Relaxed structures: Fm-3m BaO(100) on P-62m CaP(10-10)

6 cells of BaO(100) on 2 of CaP(10-10), with [011] along [1-210]; the film is strained by −2.2% and −2.5% in the plane and +1.9% along its normal. The learned potential PET-MAD placed the film on the substrate, for up to three pairs of terminations. DFT then relaxed up to 6 Å on each side of the interface, with the rest of the substrate held and the rest of the film rigid, and the same atoms of each slab alone.

The interface (42 Ba, 48 Ca, 42 O and 48 P atoms), relaxed in r2SCAN+rVV10:
180
Lattice="0 7.626 0 -11.4084 0 0 0 0 57.6" pbc="T T F"
Ca -8.556 5.466 6.681
Ca -2.852 5.466 6.681
P -10.304 7.566 6.715
P -6.817 7.575 6.714
P -4.599 7.566 6.715
P -1.113 7.575 6.714
Ca -5.704 2.434 6.957
Ca 0.001 2.434 6.957
Ca -8.556 1.046 8.848
Ca -2.852 1.046 8.848
P -9.682 3.79 8.801
P -7.43 3.786 8.798
P -3.978 3.79 8.801
P -1.726 3.786 8.798
Ca -5.707 6.144 8.917
Ca -0.003 6.144 8.917
Ca -5.704 2.622 10.911
Ca 0 2.622 10.911
P -10.261 0 11.061
P -6.852 0 11.061
P -4.557 0 11.061
P -1.147 0 11.061
Ca -8.556 5.176 11.221
Ca -2.852 5.176 11.221
Ca -8.556 1.363 13.103
Ca -2.852 1.363 13.103
P -10.261 3.813 13.262
P -6.852 3.813 13.262
P -4.557 3.813 13.262
P -1.147 3.813 13.262
Ca -5.704 6.451 13.429
Ca 0 6.451 13.429
P -9.674 0 15.464
P -7.439 0 15.464
P -3.97 0 15.464
P -1.734 0 15.464
Ca -5.704 2.349 15.464
Ca 0 2.349 15.464
Ca -8.556 4.9 15.464
Ca -2.852 4.9 15.464
Ca -5.704 6.451 17.498
Ca 0 6.451 17.498
P -10.261 3.813 17.665
P -6.852 3.813 17.665
P -4.557 3.813 17.665
P -1.147 3.813 17.665
Ca -8.556 1.363 17.825
Ca -2.852 1.363 17.825
Ca -8.556 5.176 19.707
Ca -2.852 5.176 19.707
P -10.261 0 19.867
P -6.852 0 19.867
P -4.557 0 19.867
P -1.147 0 19.867
Ca -5.704 2.638 20.034
Ca 0 2.638 20.034
Ca -8.556 1.087 22.068
Ca -2.852 1.087 22.068
P -9.674 3.813 22.068
P -7.439 3.813 22.068
P -3.97 3.813 22.068
P -1.734 3.813 22.068
Ca -5.704 6.162 22.068
Ca 0 6.162 22.068
Ca -5.704 2.638 24.103
Ca 0 2.638 24.103
P -10.261 0 24.27
P -6.852 0 24.27
P -4.557 0 24.27
P -1.147 0 24.27
Ca -8.556 5.176 24.429
Ca -2.852 5.176 24.429
Ca -8.559 1.369 26.341
Ca -2.851 1.379 26.26
P -4.568 3.81 26.448
P -1.137 3.811 26.449
P -10.241 3.812 26.482
P -6.873 3.812 26.483
Ca -11.386 6.438 26.618
Ca -5.729 6.436 26.622
P -1.738 7.614 28.542
Ca -2.849 4.834 28.636
P -3.965 7.605 28.557
P -9.688 0.022 28.725
P -7.433 0.013 28.733
Ca -5.677 2.372 28.681
Ca -0.028 2.399 28.704
Ca -8.572 4.91 28.788
Ca -5.517 6.467 30.6
Ca -0.203 6.484 30.601
P -4.489 3.748 30.879
P -6.78 3.835 30.928
P -1.234 3.76 30.895
P -10.351 3.912 30.95
Ca -2.819 1.107 31.001
Ca -8.588 1.468 30.973
O -4.585 7.6 32.339
O -1.18 7.578 32.333
O -8.425 0.653 33.111
Ba -2.769 5.702 33.084
Ba -6.002 1.971 33.306
Ba -6.479 5.638 33.817
Ba -10.294 6.123 33.815
Ba -10.147 2.548 33.866
Ba -2.439 2.46 33.992
O -4.552 3.903 34.342
O -0.78 4.292 34.363
O -8.571 4.401 34.36
O -6.375 6.156 36.488
O -2.56 2.202 36.593
Ba -8.279 0.415 36.748
O -10.21 2.243 36.742
Ba -8.286 4.191 36.846
Ba -4.493 4.175 36.81
Ba -0.702 4.276 36.85
O -10.213 6.216 36.784
Ba -4.506 0.364 36.91
Ba -0.703 0.374 36.98
O -6.406 2.209 37.057
O -2.631 6.193 37.095
O -8.308 0.384 39.68
O -4.505 0.384 39.68
O -0.703 0.384 39.68
Ba -10.21 2.29 39.68
Ba -6.407 2.29 39.68
Ba -2.604 2.29 39.68
O -8.308 4.197 39.68
O -4.505 4.197 39.68
O -0.703 4.197 39.68
Ba -10.21 6.103 39.68
Ba -6.407 6.103 39.68
Ba -2.604 6.103 39.68
Ba -8.308 0.384 42.491
Ba -4.505 0.384 42.491
Ba -0.703 0.384 42.491
O -10.21 2.29 42.491
O -6.407 2.29 42.491
O -2.604 2.29 42.491
Ba -8.308 4.197 42.491
Ba -4.505 4.197 42.491
Ba -0.703 4.197 42.491
O -10.21 6.103 42.491
O -6.407 6.103 42.491
O -2.604 6.103 42.491
O -8.308 0.384 45.303
O -4.505 0.384 45.303
O -0.703 0.384 45.303
Ba -10.21 2.29 45.303
Ba -6.407 2.29 45.303
Ba -2.604 2.29 45.303
O -8.308 4.197 45.303
O -4.505 4.197 45.303
O -0.703 4.197 45.303
Ba -10.21 6.103 45.303
Ba -6.407 6.103 45.303
Ba -2.604 6.103 45.303
Ba -8.306 0.386 48.126
Ba -4.503 0.386 48.126
Ba -0.7 0.386 48.126
Ba -8.306 4.199 48.126
Ba -4.503 4.199 48.126
Ba -0.7 4.199 48.126
O -10.212 2.295 48.19
O -6.41 2.295 48.19
O -2.607 2.295 48.19
O -10.212 6.108 48.19
O -6.41 6.108 48.19
O -2.607 6.108 48.19
O -8.31 0.378 50.75
O -4.507 0.378 50.75
O -0.704 0.378 50.75
O -8.31 4.191 50.75
O -4.507 4.191 50.75
O -0.704 4.191 50.75
Ba -10.209 2.288 50.919
Ba -6.406 2.288 50.919
Ba -2.603 2.288 50.919
Ba -10.209 6.101 50.919
Ba -6.406 6.101 50.919
Ba -2.603 6.101 50.919

The strained slab of Fm-3m BaO(100) alone (42 Ba and 42 O atoms), relaxed in r2SCAN+rVV10:
84
Lattice="0 7.626 0 -11.4084 0 0 0 0 30.24" pbc="T T F"
Ba -10.222 2.294 6.702
Ba -6.419 2.294 6.702
Ba -2.616 2.294 6.702
Ba -10.222 6.107 6.702
Ba -6.419 6.107 6.702
Ba -2.616 6.107 6.702
O -8.321 0.387 6.861
O -4.519 0.387 6.861
O -0.716 0.387 6.861
O -8.321 4.199 6.861
O -4.519 4.199 6.861
O -0.716 4.199 6.861
O -10.222 2.295 9.39
O -6.419 2.295 9.39
O -2.617 2.295 9.39
O -10.222 6.108 9.39
O -6.419 6.108 9.39
O -2.617 6.108 9.39
Ba -8.32 0.388 9.488
Ba -4.518 0.388 9.488
Ba -0.715 0.388 9.488
Ba -8.32 4.201 9.488
Ba -4.518 4.201 9.488
Ba -0.715 4.201 9.488
O -8.32 0.388 12.309
O -4.517 0.388 12.309
O -0.715 0.388 12.309
Ba -10.221 2.295 12.309
Ba -6.419 2.295 12.309
Ba -2.616 2.295 12.309
O -8.32 4.201 12.309
O -4.517 4.201 12.309
O -0.715 4.201 12.309
Ba -10.221 6.107 12.309
Ba -6.419 6.107 12.309
Ba -2.616 6.107 12.309
Ba -8.32 0.388 15.12
Ba -4.517 0.388 15.12
Ba -0.715 0.388 15.12
O -10.221 2.295 15.12
O -6.419 2.295 15.12
O -2.616 2.295 15.12
Ba -8.32 4.201 15.12
Ba -4.517 4.201 15.12
Ba -0.715 4.201 15.12
O -10.221 6.107 15.12
O -6.419 6.107 15.12
O -2.616 6.107 15.12
O -8.32 0.388 17.931
O -4.517 0.388 17.931
O -0.715 0.388 17.931
Ba -10.221 2.295 17.931
Ba -6.419 2.295 17.931
Ba -2.616 2.295 17.931
O -8.32 4.201 17.931
O -4.517 4.201 17.931
O -0.715 4.201 17.931
Ba -10.221 6.107 17.931
Ba -6.419 6.107 17.931
Ba -2.616 6.107 17.931
Ba -8.318 0.391 20.755
Ba -4.515 0.391 20.755
Ba -0.712 0.391 20.755
O -10.224 2.299 20.819
O -6.421 2.299 20.819
O -2.618 2.299 20.819
Ba -8.318 4.204 20.755
Ba -4.515 4.204 20.755
Ba -0.712 4.204 20.755
O -10.224 6.112 20.819
O -6.421 6.112 20.819
O -2.618 6.112 20.819
O -8.322 0.382 23.378
O -4.519 0.382 23.378
O -0.716 0.382 23.378
O -8.322 4.195 23.378
O -4.519 4.195 23.378
O -0.716 4.195 23.378
Ba -10.22 2.293 23.548
Ba -6.418 2.293 23.548
Ba -2.615 2.293 23.548
Ba -10.22 6.106 23.548
Ba -6.418 6.106 23.548
Ba -2.615 6.106 23.548
